Relaxed structures: R-3m CuAlO2(01-12) on P-3m1 La2O3(0001)

5 cells of CuAlO2(01-12) on 6 of La2O3(0001), with [4-3-11] along [11-20]; the film is strained by +0.6% and −4.6% in the plane and +1.9% along its normal. The learned potential PET-MAD placed the film on the substrate, for up to three pairs of terminations. DFT then relaxed up to 6 Å on each side of the interface, with the rest of the substrate held and the rest of the film rigid, and the same atoms of each slab alone.

The interface (40 Al, 40 Cu, 36 La and 134 O atoms), relaxed in r2SCAN+rVV10:
250
Lattice="-7.8482 0 0 1.9621 -10.1951 0 0 0 50.4" pbc="T T F"
O -5.887 -7.933 7.074
O -1.963 -7.933 7.074
O -3.925 -4.535 7.074
O -0.001 -4.535 7.074
O -5.888 -1.136 7.074
O -1.963 -1.136 7.074
La -3.927 -9.068 7.702
La -0.003 -9.068 7.702
La -5.889 -5.67 7.702
La -1.965 -5.67 7.702
La -3.927 -2.271 7.702
La -0.003 -2.271 7.702
O -5.884 -10.188 9.237
O -1.959 -10.188 9.237
O -3.921 -6.79 9.237
O 0.003 -6.79 9.237
O -5.883 -3.392 9.237
O -1.959 -3.392 9.237
La -5.889 -7.932 10.732
La -1.965 -7.932 10.732
La -3.927 -4.533 10.732
La -0.003 -4.533 10.732
La -5.889 -1.135 10.732
La -1.965 -1.135 10.732
O -3.922 -9.061 11.405
O 0.002 -9.061 11.405
O -5.884 -5.663 11.405
O -1.96 -5.663 11.405
O -3.922 -2.265 11.405
O 0.002 -2.265 11.405
O -5.886 -7.929 13.171
O -1.962 -7.929 13.171
O -3.924 -4.531 13.171
O 0 -4.531 13.171
O -5.886 -1.133 13.171
O -1.962 -1.133 13.171
La -3.924 -9.062 13.829
La 0 -9.062 13.829
La -5.886 -5.664 13.829
La -1.962 -5.664 13.829
La -3.924 -2.266 13.829
La 0 -2.266 13.829
O -3.924 -6.797 15.319
O 0 -6.797 15.319
O -5.886 -3.398 15.319
O -1.962 -3.398 15.319
O -3.924 0 15.319
O 0 0 15.319
La -5.886 -7.929 16.81
La -1.962 -7.929 16.81
La -3.924 -4.531 16.81
La 0 -4.531 16.81
La -5.886 -1.133 16.81
La -1.962 -1.133 16.81
O -3.924 -9.062 17.468
O 0 -9.062 17.468
O -5.886 -5.664 17.468
O -1.962 -5.664 17.468
O -3.924 -2.266 17.468
O 0 -2.266 17.468
O -0.024 -4.622 19.244
O -2.033 -1.166 19.211
O -5.771 -7.883 19.326
O -5.833 -1.118 19.287
O -2.03 -7.84 19.352
O -3.899 -4.558 19.494
La 0.038 -9.067 19.896
La -0.025 -2.271 19.899
La -3.899 -9.133 19.968
La -5.932 -5.645 19.975
La -1.897 -5.631 20.044
La -3.926 -2.233 19.972
O -1.608 -9.957 21.389
O -6.353 -3.269 21.412
O -0.209 -0.159 21.39
O 0.072 -7.214 21.606
O -1.478 -3.332 21.585
O -5.412 -5.916 22.333
O -3.982 -8.867 22.431
O -3.982 -2.283 22.443
O -2.175 -5.874 22.661
La -1.947 -1.174 22.767
La -1.836 -8.143 22.911
La 0.138 -4.561 22.903
La -5.993 -1.253 22.961
La -5.974 -8.043 23.084
La -3.939 -4.393 23.156
O -0.087 -9.314 24.129
O -0.059 -1.495 24.129
O -5.923 -3.51 24.186
O -2.539 -9.853 25.218
O -4.47 -7.872 25.296
O -6.394 -5.922 25.273
O -0.526 -3.888 25.289
O -2.507 -1.73 25.251
Al -0.693 -10.097 25.713
Al -0.699 -2.033 25.741
Al -6.554 -4.032 25.792
Cu -5.596 -9.162 26.045
Cu 0.205 -7.074 25.989
Cu -1.707 -5.107 25.982
Cu -3.617 -2.998 26.015
Al -2.859 -8.283 26.085
Al -4.808 -6.243 26.081
Cu -5.591 -0.937 26.054
O -1.026 -8.349 26.502
O -2.946 -6.408 26.465
O -4.786 -4.395 26.483
O -6.781 -2.274 26.518
O -0.939 -0.228 26.497
O 0.854 -4.472 27.7
O -1.147 -2.436 27.678
O -3.136 -0.361 27.692
O -3.154 -8.542 27.842
O -5.078 -6.523 27.839
Al -1.334 -8.81 28.327
Cu -0.337 -5.731 28.308
Al -5.258 -4.688 28.33
Cu -2.307 -3.695 28.303
Al -7.238 -2.688 28.282
Cu -4.285 -1.641 28.311
Al -1.371 -0.668 28.267
Cu -4.317 -9.832 28.397
Cu -6.261 -7.795 28.392
Al -3.281 -6.73 28.367
O 0.41 -9.071 28.914
O -1.526 -7.004 28.911
O -3.486 -4.962 28.917
O -5.452 -2.925 28.913
O -7.452 -0.916 28.915
O 0.22 -3.073 30.146
O -1.754 -1.028 30.148
O -1.748 -9.176 30.159
O -3.702 -7.136 30.17
O -5.665 -5.101 30.156
Al 0.024 -9.436 30.735
Cu -4.879 -8.418 30.733
Al -1.938 -7.397 30.735
Cu 1.007 -6.379 30.733
Al -3.9 -5.358 30.735
Cu -0.955 -4.34 30.733
Al -5.862 -3.319 30.735
Cu -2.917 -2.301 30.733
Al 0.024 -1.28 30.735
Cu -4.879 -0.262 30.733
O 1.795 -9.672 31.293
O -0.167 -7.633 31.293
O -2.129 -5.594 31.293
O -4.091 -3.555 31.293
O -6.053 -1.516 31.293
O -0.31 -9.744 32.579
O -2.272 -7.705 32.579
O -4.234 -5.666 32.579
O -6.196 -3.627 32.579
O -0.31 -1.588 32.579
Al 1.461 -9.982 33.138
Cu -3.442 -8.964 33.135
Al -0.501 -7.943 33.138
Cu -5.404 -6.925 33.135
Al -2.463 -5.904 33.138
Cu 0.482 -4.886 33.135
Al -4.425 -3.865 33.138
Cu -1.48 -2.847 33.135
Al -6.387 -1.826 33.138
Cu -3.442 -0.808 33.135
O 1.27 -8.179 33.695
O -0.692 -6.14 33.695
O -2.654 -4.101 33.695
O -4.616 -2.062 33.695
O -6.578 -0.023 33.695
O -0.835 -8.251 34.981
O -2.798 -6.212 34.981
O -4.76 -4.173 34.981
O -6.722 -2.134 34.981
O -0.835 -0.095 34.981
Cu -2.006 -9.51 35.538
Al 0.935 -8.489 35.54
Cu -3.968 -7.471 35.538
Al -1.027 -6.45 35.54
Cu -5.93 -5.432 35.538
Al -2.989 -4.411 35.54
Cu -0.043 -3.393 35.538
Al -4.951 -2.372 35.54
Cu -2.006 -1.354 35.538
Al -6.913 -0.333 35.54
O -5.141 -8.725 36.098
O 0.745 -6.686 36.098
O -1.217 -4.646 36.098
O -3.179 -2.607 36.098
O -5.141 -0.569 36.098
O 0.601 -8.797 37.384
O -1.361 -6.758 37.384
O -3.323 -4.719 37.384
O -5.285 -2.68 37.384
O -7.247 -0.641 37.384
Cu -0.569 -10.056 37.94
Al -5.476 -9.035 37.943
Cu -2.531 -8.017 37.94
Al 0.41 -6.996 37.943
Cu -4.493 -5.978 37.94
Al -1.552 -4.957 37.943
Cu -6.455 -3.939 37.94
Al -3.514 -2.917 37.943
Cu -0.569 -1.899 37.94
Al -5.476 -0.878 37.943
O -3.708 -9.291 38.51
O -5.67 -7.252 38.51
O 0.216 -5.213 38.51
O -1.746 -3.174 38.51
O -3.708 -1.135 38.51
O -5.857 -9.401 39.772
O 0.029 -7.362 39.772
O -1.933 -5.323 39.772
O -3.895 -3.284 39.772
O -5.857 -1.245 39.772
Cu -1.135 -8.636 40.326
Cu -3.098 -6.597 40.326
Cu -5.059 -4.558 40.326
Cu -7.022 -2.519 40.326
Cu -1.135 -0.48 40.326
Al -4.099 -9.665 40.356
Al -6.061 -7.626 40.356
Al -0.175 -5.587 40.356
Al -2.137 -3.548 40.356
Al -4.099 -1.509 40.356
O -2.315 -9.907 40.876
O -4.277 -7.868 40.876
O -6.239 -5.829 40.876
O -0.353 -3.79 40.876
O -2.315 -1.751 40.876
O -4.443 -9.997 42.25
O 1.444 -7.958 42.25
O -0.518 -5.919 42.25
O -2.481 -3.88 42.25
O -4.443 -1.841 42.25
Al -2.573 -10.14 42.697
Al -4.535 -8.101 42.697
Al -6.497 -6.062 42.697
Al -0.611 -4.023 42.697
Al -2.573 -1.984 42.697
Cu 0.249 -9.255 42.775
Cu -1.713 -7.216 42.775
Cu -3.675 -5.177 42.775
Cu -5.637 -3.138 42.775
Cu -7.599 -1.099 42.775
O -2.902 -8.488 43.347
O -4.864 -6.449 43.347
O -6.826 -4.41 43.347
O -0.94 -2.371 43.347
O -2.902 -0.332 43.347

The strained slab of R-3m CuAlO2(01-12) alone (40 Al, 40 Cu and 80 O atoms), relaxed in r2SCAN+rVV10:
160
Lattice="-7.8482 0 0 1.9621 -10.1951 0 0 0 32" pbc="T T F"
O -2.502 -9.966 6.99
O -4.464 -7.927 6.99
O -6.426 -5.888 6.99
O -0.54 -3.849 6.99
O -2.502 -1.81 6.989
Cu -5.65 -9.195 7.574
Al -2.832 -8.315 7.642
Cu 0.236 -7.156 7.574
Al -4.794 -6.276 7.642
Cu -1.726 -5.117 7.574
Al -6.756 -4.237 7.642
Cu -3.688 -3.079 7.574
Al -0.87 -2.197 7.642
Cu -5.65 -1.039 7.574
Al -2.832 -0.159 7.642
O -0.959 -8.456 8.087
O -2.922 -6.417 8.087
O -4.884 -4.378 8.086
O -6.846 -2.339 8.087
O -0.96 -0.3 8.087
O -3.091 -8.55 9.453
O -5.054 -6.511 9.453
O 0.832 -4.472 9.453
O -1.129 -2.433 9.453
O -3.092 -0.394 9.453
Cu -4.265 -9.825 10.013
Al -1.307 -8.791 9.979
Cu -6.227 -7.786 10.013
Al -3.269 -6.752 9.979
Cu -0.341 -5.747 10.013
Al -5.231 -4.713 9.979
Cu -2.303 -3.708 10.013
Al -7.193 -2.674 9.979
Cu -4.265 -1.669 10.013
Al -1.307 -0.635 9.979
O 0.45 -9.06 10.563
O -1.513 -7.021 10.563
O -3.475 -4.981 10.563
O -5.437 -2.942 10.563
O -7.399 -0.904 10.563
O -1.707 -9.172 11.821
O -3.669 -7.133 11.821
O -5.631 -5.094 11.821
O 0.255 -3.055 11.821
O -1.707 -1.016 11.821
Al 0.06 -9.429 12.398
Cu -4.843 -8.411 12.396
Al -1.902 -7.39 12.398
Cu 1.043 -6.372 12.396
Al -3.864 -5.351 12.398
Cu -0.919 -4.333 12.396
Al -5.826 -3.312 12.398
Cu -2.881 -2.294 12.396
Al 0.06 -1.273 12.398
Cu -4.843 -0.255 12.396
O 1.832 -9.665 12.956
O -0.131 -7.626 12.956
O -2.093 -5.587 12.956
O -4.055 -3.548 12.956
O -6.017 -1.509 12.956
O -0.274 -9.737 14.242
O -2.236 -7.698 14.242
O -4.198 -5.659 14.242
O -6.16 -3.62 14.242
O -0.274 -1.581 14.242
Al 1.497 -9.975 14.8
Cu -3.406 -8.957 14.798
Al -0.465 -7.936 14.8
Cu -5.368 -6.918 14.798
Al -2.427 -5.897 14.8
Cu 0.518 -4.879 14.798
Al -4.389 -3.858 14.8
Cu -1.444 -2.84 14.798
Al -6.351 -1.819 14.8
Cu -3.406 -0.801 14.798
O 1.306 -8.172 15.358
O -0.656 -6.133 15.358
O -2.618 -4.094 15.358
O -4.58 -2.055 15.358
O -6.542 -0.016 15.358
O -0.799 -8.244 16.645
O -2.761 -6.205 16.645
O -4.723 -4.166 16.645
O -6.685 -2.127 16.645
O -0.799 -0.088 16.645
Cu -1.969 -9.503 17.201
Al 0.972 -8.482 17.203
Cu -3.931 -7.464 17.201
Al -0.99 -6.443 17.203
Cu -5.894 -5.425 17.201
Al -2.952 -4.404 17.203
Cu -0.007 -3.386 17.201
Al -4.914 -2.365 17.203
Cu -1.969 -1.347 17.201
Al -6.877 -0.326 17.203
O -5.105 -8.718 17.761
O 0.781 -6.679 17.761
O -1.181 -4.64 17.761
O -3.143 -2.601 17.761
O -5.105 -0.562 17.761
O 0.638 -8.79 19.047
O -1.324 -6.751 19.047
O -3.287 -4.712 19.047
O -5.249 -2.673 19.047
O -7.211 -0.634 19.047
Cu -0.533 -10.049 19.603
Al -5.44 -9.028 19.606
Cu -2.495 -8.01 19.603
Al 0.447 -6.989 19.606
Cu -4.457 -5.971 19.603
Al -1.516 -4.95 19.606
Cu -6.419 -3.932 19.603
Al -3.478 -2.911 19.606
Cu -0.533 -1.893 19.603
Al -5.44 -0.872 19.606
O -3.672 -9.284 20.173
O -5.634 -7.245 20.173
O 0.252 -5.206 20.173
O -1.71 -3.167 20.173
O -3.672 -1.128 20.173
O -5.821 -9.394 21.435
O 0.065 -7.355 21.435
O -1.897 -5.316 21.435
O -3.859 -3.277 21.435
O -5.821 -1.238 21.435
Al -4.063 -9.659 22.019
Cu -1.099 -8.629 21.989
Al -6.025 -7.619 22.019
Cu -3.061 -6.59 21.989
Al -0.139 -5.58 22.019
Cu -5.023 -4.551 21.989
Al -2.101 -3.541 22.019
Cu -6.985 -2.512 21.989
Al -4.063 -1.502 22.019
Cu -1.099 -0.473 21.989
O -2.279 -9.9 22.539
O -4.241 -7.861 22.539
O -6.203 -5.822 22.539
O -0.317 -3.783 22.539
O -2.279 -1.744 22.539
O -4.406 -9.99 23.913
O 1.48 -7.951 23.913
O -0.482 -5.912 23.913
O -2.444 -3.873 23.913
O -4.406 -1.834 23.913
Al -2.537 -10.133 24.36
Cu 0.285 -9.248 24.438
Al -4.499 -8.094 24.36
Cu -1.677 -7.209 24.438
Al -6.461 -6.055 24.36
Cu -3.639 -5.17 24.438
Al -0.575 -4.016 24.36
Cu -5.601 -3.131 24.438
Al -2.537 -1.977 24.36
Cu -7.563 -1.092 24.438
O -2.866 -8.481 25.01
O -4.828 -6.442 25.01
O -6.79 -4.403 25.01
O -0.904 -2.364 25.01
O -2.866 -0.325 25.01
